Relaxed structures from a DFT study of MoO2Cl2 adsorbed on fluorinated rutile TiO2(110), with 5.2 terminal F and 5.2 bridging F per nm²

They can include metastable forms and reference structures, such as a clean host or a free molecule. Learned potentials proposed many of the starting structures, and made any amorphous part.

A slab (Cl2F12H12MoO74Ti36), relaxed in r2SCAN+rVV10 with the first 54 atoms held:
137
Lattice="10.9719 0 0 3.3121 10.4601 0 0 0 32" pbc="T T F"
H 0.694 0.504 5
H 3.074 2.247 5
H 5.455 3.991 5
H 7.835 5.734 5
H 10.216 7.477 5
H 12.597 9.221 5
H 6.2 1.511 5.433
O 2.484 1.582 5.391
O 4.865 3.325 5.391
H 8.581 3.255 5.433
H 10.962 4.998 5.433
O 7.245 5.068 5.391
H 2.371 6.741 5.433
O 9.626 6.812 5.391
H 4.751 8.485 5.433
O 12.007 8.555 5.391
H 7.132 10.228 5.433
O 3.415 10.299 5.391
O 6.676 0.872 6.001
O 9.057 2.615 6.001
O 11.438 4.358 6.001
O 2.846 6.102 6.001
O 5.227 7.845 6.001
O 7.608 9.588 6.001
Ti 0 0 7.27
Ti 5.486 0 7.27
O 9.032 0.152 7.27
O 4.321 1.591 7.27
Ti 2.381 1.743 7.27
Ti 7.867 1.743 7.27
O 11.413 1.895 7.27
O 6.701 3.335 7.27
Ti 4.761 3.487 7.27
Ti 10.247 3.487 7.27
O 2.821 3.639 7.27
O 9.082 5.078 7.27
Ti 1.656 5.23 7.27
Ti 7.142 5.23 7.27
O 5.202 5.382 7.27
O 11.463 6.821 7.27
Ti 4.037 6.973 7.27
Ti 9.523 6.973 7.27
O 7.583 7.125 7.27
O 2.871 8.565 7.27
Ti 6.417 8.717 7.27
Ti 11.903 8.717 7.27
O 9.963 8.869 7.27
O 5.252 10.308 7.27
O 6.676 0.872 8.538
O 9.057 2.615 8.538
O 11.438 4.358 8.538
O 2.846 6.102 8.538
O 5.227 7.845 8.538
O 7.608 9.588 8.538
O 2.411 1.729 9.276
O 4.786 3.468 9.273
O 7.165 5.222 9.282
O 9.543 6.966 9.289
O 11.924 8.71 9.29
O 3.332 10.45 9.281
Ti 1.173 0.822 10.522
O 4.758 1.007 10.548
O 11.014 2.468 10.506
Ti 3.598 2.631 10.479
Ti 9.078 2.604 10.48
O 2.415 4.207 10.519
Ti 11.45 4.342 10.508
Ti 6.029 4.382 10.549
O 9.528 4.494 10.532
O 4.789 5.946 10.508
Ti 2.864 6.101 10.509
O 11.903 6.233 10.54
Ti 5.245 7.825 10.48
Ti 10.744 7.835 10.529
O 3.307 7.974 10.532
O 9.555 9.442 10.534
O 8.625 0.725 10.555
Ti 6.675 0.853 10.583
O 7.146 2.746 10.558
Ti 8.377 6.117 10.617
O 7.172 7.696 10.553
Ti 7.636 9.595 10.582
Ti 13.094 9.573 10.634
O 5.693 9.717 10.555
O 2.387 1.753 11.807
O 4.766 3.492 11.803
O 7.16 5.211 11.81
O 9.543 6.978 11.827
O 11.911 8.711 11.83
O 3.345 10.455 11.808
O 9.148 2.635 12.487
O 11.454 4.35 12.519
O 2.861 6.094 12.518
O 5.191 7.779 12.483
O 6.668 0.842 12.566
O 7.654 9.597 12.559
Ti 6.418 8.735 13.547
Ti 7.863 1.762 13.554
O 9.091 0.169 13.735
O 4.367 1.537 13.678
Ti 2.347 1.79 13.686
O 6.746 3.301 13.742
Ti 4.746 3.56 13.732
Ti 12.577 5.315 13.682
O 7.567 7.087 13.729
O 5.288 10.268 13.742
O 11.446 1.906 13.833
O 2.824 3.642 13.773
Ti 10.211 3.552 13.768
O 9.124 5.038 13.799
O 5.204 5.375 13.817
O 11.482 6.814 13.777
Ti 3.998 7.043 13.767
O 2.911 8.526 13.8
Ti 7.143 5.221 13.947
Ti 9.476 7.07 13.91
Ti 11.848 8.808 13.918
O 9.938 8.922 13.911
Ti 0.034 0.016 13.95
Ti 5.383 0.162 14.275
F 9.096 2.604 14.989
F 11.472 4.368 15.023
F 2.845 6.079 15.022
F 5.242 7.816 14.984
F 7.502 9.278 15.041
F 7.02 0.883 15.051
F 2.577 1.645 15.622
F 4.787 3.327 15.59
F 7.171 5.184 15.697
F 9.51 6.909 15.66
F 11.983 8.72 15.667
F 3.366 10.424 15.7
O 4.93 0.775 16.038
Mo 4.022 1.84 17.183
Cl 2.694 3.666 17.585
O 3.293 0.736 18.18
Cl 5.751 2.52 18.431

A slab (Cl2F12H12MoO74Ti36), relaxed in r2SCAN+rVV10 with the first 54 atoms held:
137
Lattice="10.9719 0 0 3.3121 10.4601 0 0 0 32" pbc="T T F"
H 0.694 0.504 5
H 3.074 2.247 5
H 5.455 3.991 5
H 7.835 5.734 5
H 10.216 7.477 5
H 12.597 9.221 5
H 6.2 1.511 5.433
O 2.484 1.582 5.391
O 4.865 3.325 5.391
H 8.581 3.255 5.433
H 10.962 4.998 5.433
O 7.245 5.068 5.391
H 2.371 6.741 5.433
O 9.626 6.812 5.391
H 4.751 8.485 5.433
O 12.007 8.555 5.391
H 7.132 10.228 5.433
O 3.415 10.299 5.391
O 6.676 0.872 6.001
O 9.057 2.615 6.001
O 11.438 4.358 6.001
O 2.846 6.102 6.001
O 5.227 7.845 6.001
O 7.608 9.588 6.001
Ti 0 0 7.27
Ti 5.486 0 7.27
O 9.032 0.152 7.27
O 4.321 1.591 7.27
Ti 2.381 1.743 7.27
Ti 7.867 1.743 7.27
O 11.413 1.895 7.27
O 6.701 3.335 7.27
Ti 4.761 3.487 7.27
Ti 10.247 3.487 7.27
O 2.821 3.639 7.27
O 9.082 5.078 7.27
Ti 1.656 5.23 7.27
Ti 7.142 5.23 7.27
O 5.202 5.382 7.27
O 11.463 6.821 7.27
Ti 4.037 6.973 7.27
Ti 9.523 6.973 7.27
O 7.583 7.125 7.27
O 2.871 8.565 7.27
Ti 6.417 8.717 7.27
Ti 11.903 8.717 7.27
O 9.963 8.869 7.27
O 5.252 10.308 7.27
O 6.676 0.872 8.538
O 9.057 2.615 8.538
O 11.438 4.358 8.538
O 2.846 6.102 8.538
O 5.227 7.845 8.538
O 7.608 9.588 8.538
O 2.404 1.733 9.282
O 4.787 3.476 9.28
O 7.166 5.219 9.28
O 9.55 6.963 9.279
O 11.929 8.707 9.279
O 3.339 10.449 9.28
O 8.621 0.723 10.528
Ti 6.679 0.853 10.498
O 4.761 0.998 10.545
O 11.001 2.465 10.525
Ti 9.063 2.595 10.504
O 7.142 2.741 10.548
O 2.409 4.209 10.529
Ti 11.44 4.338 10.502
O 9.522 4.484 10.544
O 4.79 5.953 10.525
Ti 2.851 6.081 10.498
O 11.903 6.227 10.547
O 7.171 7.696 10.526
Ti 5.23 7.826 10.5
O 3.312 7.973 10.545
O 9.551 9.439 10.527
Ti 7.613 9.567 10.499
O 5.691 9.715 10.545
Ti 1.168 0.831 10.56
Ti 3.545 2.572 10.584
Ti 5.924 4.314 10.566
Ti 8.301 6.056 10.577
Ti 10.68 7.797 10.572
Ti 13.061 9.541 10.568
O 0.011 0.002 11.824
O 2.394 1.736 11.822
O 4.771 3.485 11.819
O 7.155 5.227 11.82
O 9.533 6.969 11.819
O 11.918 8.712 11.818
O 6.698 0.851 12.517
O 9.087 2.6 12.526
O 11.452 4.33 12.522
O 2.873 6.085 12.516
O 5.25 7.825 12.521
O 7.626 9.569 12.52
Ti 5.452 0.057 13.712
Ti 7.834 1.799 13.704
Ti 10.216 3.542 13.743
Ti 12.592 5.286 13.699
O 11.497 6.781 13.747
Ti 4.004 7.027 13.715
Ti 6.385 8.769 13.713
O 9.029 0.163 13.806
O 4.366 1.554 13.752
O 11.417 1.909 13.825
O 6.737 3.296 13.761
O 2.818 3.649 13.814
O 9.119 5.037 13.774
O 5.201 5.396 13.811
O 7.582 7.139 13.811
O 2.914 8.528 13.759
O 9.964 8.882 13.811
O 5.283 10.264 13.764
Ti 10.949 0.044 13.864
Ti 2.359 1.785 13.906
Ti 4.738 3.53 13.904
Ti 7.119 5.272 13.905
Ti 9.501 7.018 13.905
Ti 11.88 8.759 13.895
F 6.685 0.868 15.014
F 9.05 2.609 15.02
F 11.453 4.383 15.013
F 2.854 6.099 15.013
F 5.239 7.839 15.021
F 7.618 9.587 15.018
F 2.498 1.638 15.647
F 11.971 8.61 15.641
F 3.338 10.402 15.645
F 4.818 3.421 15.653
F 7.193 5.168 15.654
F 9.581 6.914 15.654
O 11.134 2.467 17.018
Cl 8.701 0.465 17.758
Mo 10.77 1.274 18.145
Cl 4.767 10.216 18.34
O 10.693 2.059 19.619

A slab (Cl2F12H12MoO74Ti36), relaxed in r2SCAN+rVV10 with the first 54 atoms held:
137
Lattice="10.9719 0 0 3.3121 10.4601 0 0 0 32" pbc="T T F"
H 0.694 0.504 5
H 3.074 2.247 5
H 5.455 3.991 5
H 7.835 5.734 5
H 10.216 7.477 5
H 12.597 9.221 5
H 6.2 1.511 5.433
O 2.484 1.582 5.391
O 4.865 3.325 5.391
H 8.581 3.255 5.433
H 10.962 4.998 5.433
O 7.245 5.068 5.391
H 2.371 6.741 5.433
O 9.626 6.812 5.391
H 4.751 8.485 5.433
O 12.007 8.555 5.391
H 7.132 10.228 5.433
O 3.415 10.299 5.391
O 6.676 0.872 6.001
O 9.057 2.615 6.001
O 11.438 4.358 6.001
O 2.846 6.102 6.001
O 5.227 7.845 6.001
O 7.608 9.588 6.001
Ti 0 0 7.27
Ti 5.486 0 7.27
O 9.032 0.152 7.27
O 4.321 1.591 7.27
Ti 2.381 1.743 7.27
Ti 7.867 1.743 7.27
O 11.413 1.895 7.27
O 6.701 3.335 7.27
Ti 4.761 3.487 7.27
Ti 10.247 3.487 7.27
O 2.821 3.639 7.27
O 9.082 5.078 7.27
Ti 1.656 5.23 7.27
Ti 7.142 5.23 7.27
O 5.202 5.382 7.27
O 11.463 6.821 7.27
Ti 4.037 6.973 7.27
Ti 9.523 6.973 7.27
O 7.583 7.125 7.27
O 2.871 8.565 7.27
Ti 6.417 8.717 7.27
Ti 11.903 8.717 7.27
O 9.963 8.869 7.27
O 5.252 10.308 7.27
O 6.676 0.872 8.538
O 9.057 2.615 8.538
O 11.438 4.358 8.538
O 2.846 6.102 8.538
O 5.227 7.845 8.538
O 7.608 9.588 8.538
O 2.404 1.738 9.279
O 4.786 3.48 9.278
O 7.164 5.224 9.28
O 9.544 6.964 9.281
O 11.927 8.711 9.279
O 3.334 10.452 9.28
O 8.619 0.726 10.536
Ti 6.68 0.853 10.497
O 4.759 1 10.54
O 10.998 2.467 10.532
Ti 9.059 2.601 10.505
O 7.14 2.744 10.542
O 2.407 4.211 10.534
Ti 11.44 4.338 10.503
O 9.521 4.488 10.537
O 4.79 5.955 10.532
Ti 2.847 6.087 10.496
O 11.901 6.23 10.542
O 7.169 7.697 10.532
Ti 5.231 7.826 10.501
O 3.311 7.974 10.539
O 9.55 9.441 10.531
Ti 7.609 9.573 10.499
O 5.691 9.717 10.539
Ti 1.159 0.828 10.577
Ti 3.537 2.57 10.573
Ti 5.918 4.312 10.567
Ti 8.31 6.065 10.558
Ti 10.685 7.805 10.586
Ti 13.064 9.547 10.564
O 2.393 1.735 11.819
O 4.774 3.484 11.816
O 7.163 5.22 11.825
O 9.533 6.971 11.82
O 11.918 8.708 11.818
O 3.327 10.455 11.82
O 6.686 0.863 12.516
O 9.075 2.622 12.527
O 11.438 4.35 12.523
O 2.862 6.1 12.516
O 5.239 7.841 12.522
O 7.618 9.581 12.521
Ti 5.454 0.054 13.713
Ti 7.829 1.806 13.702
Ti 10.21 3.552 13.749
Ti 12.594 5.284 13.698
Ti 3.996 7.038 13.716
Ti 6.376 8.782 13.714
O 9.025 0.172 13.792
O 4.355 1.561 13.779
O 11.406 1.917 13.806
O 6.726 3.297 13.77
O 2.814 3.658 13.781
O 9.124 5.055 13.797
O 5.199 5.405 13.792
O 11.49 6.788 13.782
O 7.572 7.141 13.799
O 2.903 8.533 13.776
O 9.959 8.895 13.787
O 5.285 10.278 13.777
Ti 10.938 0.055 13.902
Ti 2.354 1.795 13.906
Ti 4.736 3.53 13.898
Ti 7.105 5.289 13.858
Ti 9.498 7.019 13.913
Ti 11.873 8.765 13.903
F 6.688 0.865 15.014
F 9.06 2.591 15.019
F 11.484 4.347 15.012
F 2.859 6.095 15.012
F 5.237 7.842 15.021
F 7.62 9.582 15.019
F 7.18 5.151 15.637
F 2.421 1.71 15.656
F 4.76 3.476 15.651
F 9.537 7.015 15.663
F 11.939 8.685 15.654
F 3.348 10.417 15.652
O 9.605 4.549 17.053
Cl 6.948 2.861 17.805
Mo 8.338 4.6 18.157
Cl 7.391 6.645 18.279
O 9.038 4.336 19.652

A slab (Cl2F12H12MoO74Ti36), relaxed in r2SCAN+rVV10 with the first 54 atoms held:
137
Lattice="10.9719 0 0 3.3121 10.4601 0 0 0 32" pbc="T T F"
H 0.694 0.504 5
H 3.074 2.247 5
H 5.455 3.991 5
H 7.835 5.734 5
H 10.216 7.477 5
H 12.597 9.221 5
H 6.2 1.511 5.433
O 2.484 1.582 5.391
O 4.865 3.325 5.391
H 8.581 3.255 5.433
H 10.962 4.998 5.433
O 7.245 5.068 5.391
H 2.371 6.741 5.433
O 9.626 6.812 5.391
H 4.751 8.485 5.433
O 12.007 8.555 5.391
H 7.132 10.228 5.433
O 3.415 10.299 5.391
O 6.676 0.872 6.001
O 9.057 2.615 6.001
O 11.438 4.358 6.001
O 2.846 6.102 6.001
O 5.227 7.845 6.001
O 7.608 9.588 6.001
Ti 0 0 7.27
Ti 5.486 0 7.27
O 9.032 0.152 7.27
O 4.321 1.591 7.27
Ti 2.381 1.743 7.27
Ti 7.867 1.743 7.27
O 11.413 1.895 7.27
O 6.701 3.335 7.27
Ti 4.761 3.487 7.27
Ti 10.247 3.487 7.27
O 2.821 3.639 7.27
O 9.082 5.078 7.27
Ti 1.656 5.23 7.27
Ti 7.142 5.23 7.27
O 5.202 5.382 7.27
O 11.463 6.821 7.27
Ti 4.037 6.973 7.27
Ti 9.523 6.973 7.27
O 7.583 7.125 7.27
O 2.871 8.565 7.27
Ti 6.417 8.717 7.27
Ti 11.903 8.717 7.27
O 9.963 8.869 7.27
O 5.252 10.308 7.27
O 6.676 0.872 8.538
O 9.057 2.615 8.538
O 11.438 4.358 8.538
O 2.846 6.102 8.538
O 5.227 7.845 8.538
O 7.608 9.588 8.538
O 2.403 1.735 9.281
O 4.788 3.476 9.28
O 7.167 5.22 9.279
O 9.547 6.962 9.279
O 11.928 8.709 9.279
O 3.337 10.451 9.278
O 8.623 0.726 10.535
Ti 6.68 0.852 10.508
O 4.762 0.999 10.541
O 10.996 2.462 10.533
Ti 9.06 2.598 10.496
O 7.144 2.743 10.55
O 2.409 4.208 10.531
Ti 11.439 4.334 10.519
O 9.518 4.481 10.545
O 4.791 5.952 10.524
Ti 2.85 6.083 10.491
O 11.903 6.227 10.545
O 7.172 7.696 10.528
Ti 5.229 7.825 10.504
O 3.312 7.973 10.539
O 9.553 9.439 10.529
Ti 7.612 9.569 10.495
O 5.692 9.715 10.541
Ti 1.166 0.826 10.56
Ti 3.544 2.573 10.579
Ti 5.919 4.313 10.569
Ti 8.303 6.059 10.568
Ti 10.684 7.797 10.572
Ti 13.062 9.542 10.57
O 2.399 1.731 11.82
O 4.772 3.486 11.819
O 7.158 5.224 11.821
O 9.537 6.966 11.816
O 11.919 8.711 11.816
O 3.328 10.455 11.82
O 6.694 0.858 12.521
O 11.443 4.33 12.523
O 2.875 6.092 12.508
O 5.243 7.828 12.519
O 7.625 9.578 12.513
O 9.076 2.606 12.554
Ti 5.466 0.051 13.697
Ti 7.862 1.801 13.733
Ti 12.594 5.261 13.659
Ti 4.002 7.02 13.723
Ti 6.393 8.763 13.704
O 9.031 0.157 13.8
O 4.37 1.562 13.777
O 11.422 1.909 13.817
O 6.724 3.301 13.798
Ti 10.182 3.517 13.796
O 2.81 3.65 13.785
O 9.119 5.043 13.779
O 5.202 5.401 13.801
O 11.498 6.785 13.752
O 7.585 7.149 13.784
O 2.912 8.524 13.768
O 9.963 8.879 13.799
O 5.29 10.267 13.763
Ti 10.958 0.033 13.873
Ti 2.362 1.782 13.892
Ti 4.747 3.519 13.912
Ti 7.11 5.28 13.883
Ti 9.51 7.007 13.895
Ti 11.881 8.744 13.897
F 6.693 0.827 15.022
F 11.458 4.391 15.02
F 2.854 6.088 15.004
F 5.244 7.838 15.019
F 7.62 9.58 15.012
O 9.07 2.585 15.129
F 2.457 1.679 15.65
F 7.21 5.253 15.646
F 3.359 10.404 15.64
F 4.726 3.493 15.667
F 9.574 6.917 15.653
F 11.954 8.648 15.652
F 7.131 2.842 16.723
Mo 8.844 2.278 17.107
O 8.724 0.64 17.228
Cl 11.043 2.69 17.323
Cl 8.464 3.001 19.212
